Relaxed structures: C2/c Ta2O5(111) on R-3c GaF3(01-12)

1 cell of Ta2O5(111) on 2 of GaF3(01-12), with [1-10] along [20-2-1]; the film is strained by +3.8% and −3.3% in the plane and −1.0% along its normal. The learned potential PET-MAD placed the film on the substrate, for up to three pairs of terminations. DFT then relaxed up to 6 Å on each side of the interface, with the rest of the substrate held and the rest of the film rigid, and the same atoms of each slab alone.

The interface (72 F, 24 Ga, 60 O and 24 Ta atoms), relaxed in r2SCAN+rVV10:
180
Lattice="4.8291 5.2051 0 -4.8291 5.2051 0 0 0 53.76" pbc="T T F"
F -3.034 4.509 6.582
F 1.796 4.509 6.582
F -1.341 2.786 7.8
F -1.341 7.991 7.8
F -0.794 5.444 7.857
F 4.035 5.444 7.857
Ga -2.37 4.38 8.191
Ga 2.459 4.38 8.191
Ga -0.003 1.753 8.529
Ga -0.003 6.958 8.529
F 0.973 3.287 8.806
F -3.268 6.013 8.795
F 1.561 6.013 8.795
F 0.973 8.492 8.806
F -1.802 4.224 10.055
F 3.027 4.224 10.055
F -0.721 1.61 10.214
F -0.721 6.815 10.214
F 1.517 2.462 11.42
F -3.938 5.069 11.415
F 0.891 5.069 11.415
F 1.517 7.667 11.42
Ga 0.007 1.45 11.937
Ga -2.404 4.059 11.86
Ga 2.425 4.059 11.86
Ga 0.007 6.655 11.937
F -0.879 3.056 12.378
F -1.536 5.658 12.378
F 3.293 5.658 12.378
F -0.879 8.261 12.378
F 0.657 1.268 13.663
F -3.072 3.871 13.663
F 1.757 3.871 13.663
F 0.657 6.473 13.663
F -1.536 2.083 14.948
F -0.879 4.686 14.948
F 3.95 4.686 14.948
F -1.536 7.288 14.948
Ga 0 1.087 15.428
Ga -2.415 3.69 15.428
Ga 2.415 3.69 15.428
Ga 0 6.292 15.428
F 0.879 2.693 15.909
F -3.293 5.296 15.909
F 1.536 5.296 15.909
F 0.879 7.898 15.909
F -0.657 0.906 17.194
F -1.757 3.508 17.194
F 3.072 3.508 17.194
F -0.657 6.111 17.194
F 1.536 1.721 18.479
F -3.951 4.324 18.479
F 0.879 4.324 18.479
F 1.536 6.926 18.479
Ga 0 0.725 18.96
Ga -2.415 3.327 18.96
Ga 2.415 3.327 18.96
Ga 0 5.93 18.96
F -0.879 2.331 19.441
F -1.536 4.934 19.441
F 3.293 4.934 19.441
F -0.879 7.536 19.441
F 1.757 3.146 20.726
F -4.172 5.749 20.726
F 0.657 5.749 20.726
F 1.757 8.351 20.726
F -0.879 3.961 22.011
F -1.536 6.564 22.011
F 3.293 6.564 22.011
F -0.879 9.166 22.011
Ga 0.005 0.362 22.469
Ga -2.413 2.957 22.522
Ga 2.416 2.97 22.458
Ga -0.009 5.569 22.497
F 0.88 1.973 22.948
F 1.534 4.577 22.929
F 0.873 7.167 22.947
F -3.289 4.575 22.957
F 4.175 5.257 24.204
F -1.741 8.009 24.221
F -1.846 2.754 24.302
F -0.655 5.549 24.309
F 0.821 3.746 25.23
F -3.317 6.218 25.36
F 0.866 8.62 25.634
F 1.5 6.204 25.718
Ga 2.214 2.662 25.847
Ga 0.03 10.284 25.932
Ga -0.037 5.219 26.068
Ga 2.473 7.738 26.218
F -0.772 1.527 26.264
F -1.545 4.206 26.422
F 3.234 4.149 26.485
F -1.248 6.803 26.735
F 1.148 2.903 27.434
F -3.972 5.033 27.529
O 0.348 5.29 27.966
O 2.549 7.464 28.119
O 0.038 8.226 28.764
Ta -0.957 6.612 29.013
O -2.206 5.094 29.104
Ta 1.188 3.947 29.187
O -2.449 7.761 29.448
O -0.241 0.7 29.483
Ta -3.884 4.485 29.695
Ta -1.665 1.913 29.808
O -0.332 3.347 29.982
O 2.152 5.293 30.134
O -0.311 6.324 30.663
O 1.725 8.025 30.768
O -0.558 9.051 31.304
O -3.241 5.37 31.463
O -1.018 1.402 31.897
O 1.503 3.318 32.138
Ta 2.799 4.808 32.203
Ta 0.301 7.459 32.256
O -1.095 4.082 32.68
O 1.356 5.996 32.687
Ta -0.006 2.658 33.113
Ta -2.491 5.321 33.13
O -1.285 6.837 33.116
O 1.27 8.652 33.469
O 3.446 4.648 33.885
O 0.787 0.978 34.032
O -1.475 2.047 34.598
O 0.696 3.582 34.747
O -1.958 4.783 35.162
Ta 1.774 8.104 35.443
Ta 4.167 5.582 35.49
O 0.559 6.605 35.457
O 0.379 9.324 35.945
O -2.032 7.474 35.955
O 2.616 4.989 36.44
Ta -0.991 6.012 36.408
Ta 1.402 3.489 36.457
O 0.306 1.605 36.737
O -2.348 2.806 37.153
O -0.177 4.341 37.3
O -2.439 5.41 37.866
O -0.268 6.946 38.015
O 1.906 2.941 38.43
Ta 0.809 1.057 38.711
O -0.405 9.968 38.725
Ta -1.626 3.74 38.759
O -0.585 2.278 39.214
O 1.833 5.632 39.224
Ta 2.873 4.17 39.676
Ta 0.438 6.852 39.725
O 1.652 8.352 39.708
O -0.659 4.969 40.005
O -3.312 6.169 40.421
O -1.142 7.705 40.568
O 1.425 3.568 41.135
O 3.597 5.104 41.283
O 0.942 6.304 41.698
Ta -0.164 4.397 42.018
O -1.355 2.904 42.051
Ta -2.618 7.092 42.059
O -1.524 5.655 42.492
O 0.937 8.965 42.602
O 0.685 1.244 43.005
Ta 4.257 4.92 42.958
Ta 1.908 7.43 42.953
O -1.619 8.352 43.228
O 0.576 4.343 43.717
O 2.793 5.836 43.873
O 0.521 6.916 44.424
O -2.005 3.171 44.627
O 0.065 9.627 45.015
O -2.341 6.328 45.221
Ta 1.23 5.197 45.423
Ta -1.01 7.785 45.395
O 2.442 3.866 45.825
Ta -3.7 5.49 46.107
Ta -1.563 2.906 46.337
O -0.17 4.388 46.356
O 2.188 6.553 46.524
O 0.02 1.651 46.72
O -0.437 7.452 46.997
O -2.797 4.219 47.166

The strained slab of C2/c Ta2O5(111) alone (60 O and 24 Ta atoms), relaxed in r2SCAN+rVV10:
84
Lattice="4.8291 5.2051 0 -4.8291 5.2051 0 0 0 33.6" pbc="T T F"
O 0.184 5.528 7.216
O 2.674 7.504 7.401
O 2.19 2.899 7.683
O 0.037 8.389 7.861
O -2.438 5.34 8.032
Ta -1.055 6.841 8.037
Ta 1.077 4.264 8.29
O -0.222 0.666 8.565
Ta -1.588 1.957 9.002
Ta -3.838 4.533 8.955
O -0.279 3.432 9.197
O 2.149 5.328 9.388
O -0.614 6.574 9.751
O 1.694 8.026 9.965
O -0.576 9.116 10.511
O -3.182 5.391 10.665
O -0.986 1.39 11.161
O 1.534 3.286 11.368
Ta 2.78 4.822 11.424
Ta 0.304 7.521 11.428
O 1.279 5.989 11.792
O -1.089 4.092 11.905
Ta 0.003 2.653 12.322
O -1.263 6.849 12.338
Ta -2.453 5.352 12.368
O 1.27 8.648 12.685
O 3.445 4.644 13.101
O 0.786 0.974 13.248
O -1.476 2.043 13.814
O 0.696 3.578 13.963
O -1.959 4.779 14.378
Ta 4.167 5.578 14.706
O 0.558 6.6 14.673
Ta 1.773 8.1 14.659
O -2.032 7.47 15.171
O 0.379 9.32 15.161
Ta -0.992 6.008 15.624
Ta 1.402 3.485 15.673
O 2.616 4.985 15.656
O 0.305 1.601 15.953
O -2.348 2.802 16.369
O -0.178 4.337 16.516
O -2.44 5.406 17.082
O -0.269 6.941 17.231
O 1.906 2.937 17.646
Ta 0.809 1.053 17.927
O -0.406 9.964 17.941
Ta -1.627 3.736 17.974
O -0.585 2.273 18.429
O 1.833 5.628 18.439
Ta 2.873 4.166 18.892
Ta 0.437 6.848 18.941
O 1.652 8.348 18.924
O -0.659 4.965 19.221
O -3.312 6.165 19.637
O -1.142 7.7 19.784
O 1.425 3.564 20.35
O 3.596 5.1 20.499
O 0.942 6.3 20.914
Ta -0.165 4.393 21.234
O -1.356 2.9 21.267
Ta -2.618 7.088 21.275
O -1.524 5.651 21.708
O 0.936 8.961 21.818
O 0.684 1.24 22.221
Ta 4.257 4.915 22.174
Ta 1.908 7.426 22.169
O -1.619 8.348 22.443
O 0.576 4.339 22.933
O 2.793 5.832 23.088
O 0.52 6.912 23.64
O -2.005 3.167 23.842
O 0.064 9.623 24.231
O -2.342 6.324 24.437
Ta 1.23 5.193 24.639
Ta -1.01 7.781 24.61
O 2.442 3.862 25.041
Ta -3.7 5.486 25.323
Ta -1.564 2.902 25.553
O -0.171 4.384 25.572
O 2.188 6.549 25.74
O 0.019 1.647 25.936
O -0.437 7.447 26.213
O -2.797 4.214 26.381
